Relaxed surfaces of NiCo2Si6 (Immm)

Miller indices refer to the conventional cell with roughly a = 3.8 Å, b = 11.3 Å, c = 5.3 Å. A slab's termination, or an adsorbate's site, needn't be the most stable one. Unless it was free, the lattice is the bulk crystal's, which may come from another functional.

A (101) slab (6 Co, 3 Ni and 18 Si atoms), relaxed in r2SCAN:
27
Lattice="6.5274 0 0 -3.2672 5.6509 0 0 0 21.7109" pbc="T T F"
Si 3.29 1.861 7.069
Si -0.036 3.779 7.069
Si 3.239 5.614 7.071
Ni 1.08 1.872 7.743
Co 4.337 3.75 7.753
Co 1.075 5.631 7.753
Si 2.171 3.764 8.537
Si 5.415 1.867 8.551
Si -1.094 5.623 8.551
Si 4.326 0.007 10.037
Si -2.16 3.748 10.037
Si 1.071 1.856 10.061
Co 5.436 1.867 10.855
Ni 2.166 3.754 10.855
Co -1.105 5.641 10.855
Si 0.001 0.001 11.65
Si 3.273 1.85 11.674
Si -0.037 3.759 11.674
Si 5.425 1.885 13.16
Si 2.16 3.744 13.174
Si -1.084 5.64 13.16
Co 3.256 1.876 13.958
Co -0.006 3.758 13.958
Ni 3.251 5.635 13.968
Si 1.092 1.893 14.64
Si 4.367 3.728 14.642
Si 1.042 5.647 14.642

A (101) slab with H added as an adsorbate (6 Co, 1 H, 3 Ni and 18 Si atoms), relaxed in r2SCAN with the first 15 atoms held:
28
Lattice="3.2602 5.6509 0 -6.5274 0 0 0 0 21.7109" pbc="T T F"
Si -3.238 1.861 5.819
Si -0.036 3.779 5.819
Si 3.239 5.614 5.821
Ni 1.08 1.872 6.493
Co -2.191 3.75 6.503
Co 1.075 5.631 6.503
Si -1.112 1.867 7.301
Si 2.171 3.764 7.287
Si -1.094 5.623 7.301
Si -2.202 0.007 8.787
Si 1.071 1.856 8.811
Si -2.16 3.748 8.787
Co -1.091 1.867 9.605
Ni 2.166 3.754 9.605
Co -1.105 5.641 9.605
Si 0 0.001 10.371
Si -3.255 1.85 10.396
Si -0.036 3.759 10.403
Si -1.098 1.884 11.895
Si 2.125 3.743 11.911
Si -1.083 5.636 11.893
Co -3.269 1.877 12.698
Ni -3.269 5.631 12.718
Co -0.011 3.756 12.784
Si -2.186 0.023 13.333
Si -5.412 1.859 13.332
Si -2.213 3.731 13.339
H -0.732 3.76 14.197

A (101) slab with H added as an adsorbate (6 Co, 1 H, 3 Ni and 18 Si atoms), relaxed in r2SCAN with the first 15 atoms held:
28
Lattice="3.2602 5.6509 0 -6.5274 0 0 0 0 21.7109" pbc="T T F"
Si -3.238 1.861 5.819
Si -0.036 3.779 5.819
Si 3.239 5.614 5.821
Ni 1.08 1.872 6.493
Co -2.191 3.75 6.503
Co 1.075 5.631 6.503
Si -1.112 1.867 7.301
Si 2.171 3.764 7.287
Si -1.094 5.623 7.301
Si -2.202 0.007 8.787
Si 1.071 1.856 8.811
Si -2.16 3.748 8.787
Co -1.091 1.867 9.605
Ni 2.166 3.754 9.605
Co -1.105 5.641 9.605
Si 0.002 0.003 10.377
Si -3.256 1.849 10.395
Si -0.037 3.758 10.395
Si -1.101 1.873 11.89
Si 2.174 3.768 11.917
Si -1.095 5.635 11.89
Co -3.282 1.868 12.695
Co -0.007 3.744 12.695
Ni 3.249 5.632 12.803
Si -2.149 3.682 13.325
Si 0.996 5.633 13.325
Si 1.112 1.927 13.358
H 0.381 0.661 14.203

A (031) slab (6 Co, 3 Ni and 18 Si atoms), relaxed in r2SCAN:
27
Lattice="3.7598 0 0 1.8799 9.7941 0 0 0 21.7421" pbc="T T F"
Si 1.881 3.226 7.039
Si 3.76 6.58 7.069
Si 1.881 9.779 7.111
Ni 3.761 4.364 7.721
Co 1.881 1.098 7.777
Co 1.88 7.604 7.778
Si 3.759 8.719 8.541
Si 3.759 2.178 8.569
Si 1.879 5.441 8.565
Si 1.881 1.111 10.048
Si 1.88 7.593 10.048
Si 3.76 4.348 10.07
Co 3.76 2.181 10.874
Co 1.88 5.439 10.868
Ni 3.76 8.707 10.871
Si 3.76 0.026 11.694
Si 1.88 3.272 11.672
Si 3.759 6.508 11.694
Si 3.761 2.178 13.177
Si 1.88 5.442 13.173
Si 3.761 8.694 13.201
Co 3.759 0.016 13.964
Ni 1.879 3.256 14.021
Co 3.759 6.521 13.965
Si 1.879 7.634 14.631
Si 1.88 1.04 14.673
Si 3.759 4.393 14.703

A (031) slab with H added as an adsorbate (12 Co, 1 H, 6 Ni and 36 Si atoms), relaxed in r2SCAN with the first 30 atoms held:
55
Lattice="7.5195 0 0 1.8799 9.7941 0 0 0 21.7421" pbc="T T F"
Si 1.881 3.226 5.789
Si 5.64 3.226 5.789
Si 3.76 6.58 5.819
Si 7.52 6.58 5.819
Si 1.881 9.779 5.861
Si 5.641 9.779 5.861
Co 1.881 1.098 6.527
Co 5.641 1.098 6.527
Ni 3.761 4.364 6.471
Ni 7.52 4.364 6.471
Co 1.88 7.604 6.528
Co 5.64 7.604 6.528
Si 3.759 2.178 7.319
Si 7.519 2.178 7.319
Si 1.879 5.441 7.315
Si 5.639 5.441 7.315
Si 3.759 8.719 7.291
Si 7.519 8.719 7.291
Si 1.881 1.111 8.798
Si 5.64 1.111 8.798
Si 3.76 4.348 8.82
Si 7.52 4.348 8.82
Si 1.88 7.593 8.798
Si 5.64 7.593 8.798
Co 3.76 2.181 9.624
Co 7.52 2.181 9.624
Co 1.88 5.439 9.618
Co 5.639 5.439 9.618
Ni 3.76 8.707 9.621
Ni 7.52 8.707 9.621
Si 3.757 0.028 10.431
Si 7.52 0.029 10.43
Si 1.879 3.269 10.406
Si 5.639 3.272 10.405
Si 3.761 6.508 10.442
Si 7.517 6.507 10.427
Si 3.764 2.169 11.915
Si 7.523 2.173 11.92
Si 1.882 5.45 11.913
Si 5.632 5.454 11.925
Si 3.756 8.7 11.938
Si 7.506 8.714 11.92
Co 3.75 0.011 12.713
Co 7.518 0.004 12.709
Co 7.529 6.525 12.71
Ni 1.882 3.263 12.769
Ni 5.647 3.254 12.764
Co 3.759 6.523 12.796
Si 5.678 7.638 13.348
Si 1.871 1.042 13.404
Si 5.637 1.034 13.413
Si 3.771 4.34 13.413
Si 7.518 4.39 13.423
Si 1.836 7.651 13.357
H 3.135 6.906 14.204

A (031) slab with H added as an adsorbate (12 Co, 1 H, 6 Ni and 36 Si atoms), relaxed in r2SCAN with the first 30 atoms held:
55
Lattice="7.5195 0 0 1.8799 9.7941 0 0 0 21.7421" pbc="T T F"
Si 1.881 3.226 5.789
Si 5.64 3.226 5.789
Si 3.76 6.58 5.819
Si 7.52 6.58 5.819
Si 1.881 9.779 5.861
Si 5.641 9.779 5.861
Co 1.881 1.098 6.527
Co 5.641 1.098 6.527
Ni 3.761 4.364 6.471
Ni 7.52 4.364 6.471
Co 1.88 7.604 6.528
Co 5.64 7.604 6.528
Si 3.759 2.178 7.319
Si 7.519 2.178 7.319
Si 1.879 5.441 7.315
Si 5.639 5.441 7.315
Si 3.759 8.719 7.291
Si 7.519 8.719 7.291
Si 1.881 1.111 8.798
Si 5.64 1.111 8.798
Si 3.76 4.348 8.82
Si 7.52 4.348 8.82
Si 1.88 7.593 8.798
Si 5.64 7.593 8.798
Co 3.76 2.181 9.624
Co 7.52 2.181 9.624
Co 1.88 5.439 9.618
Co 5.639 5.439 9.618
Ni 3.76 8.707 9.621
Ni 7.52 8.707 9.621
Si 3.761 0.026 10.431
Si 7.518 0.026 10.431
Si 1.879 3.274 10.407
Si 5.64 3.271 10.403
Si 3.757 6.507 10.427
Si 7.521 6.509 10.428
Si 3.757 2.175 11.917
Si 7.524 2.176 11.915
Si 1.879 5.444 11.93
Si 5.641 5.466 11.904
Si 3.762 8.681 11.924
Si 7.519 8.702 11.939
Co 0.009 0.024 12.709
Co 3.749 0.024 12.71
Co 3.758 6.531 12.71
Co 7.519 6.534 12.71
Ni 1.879 3.266 12.841
Ni 5.64 3.25 12.768
Si 1.878 0.997 13.424
Si 5.636 1.021 13.386
Si 3.805 4.427 13.414
Si 7.468 4.431 13.411
Si 1.875 7.642 13.363
Si 5.637 7.634 13.372
H 1.875 2.471 14.241
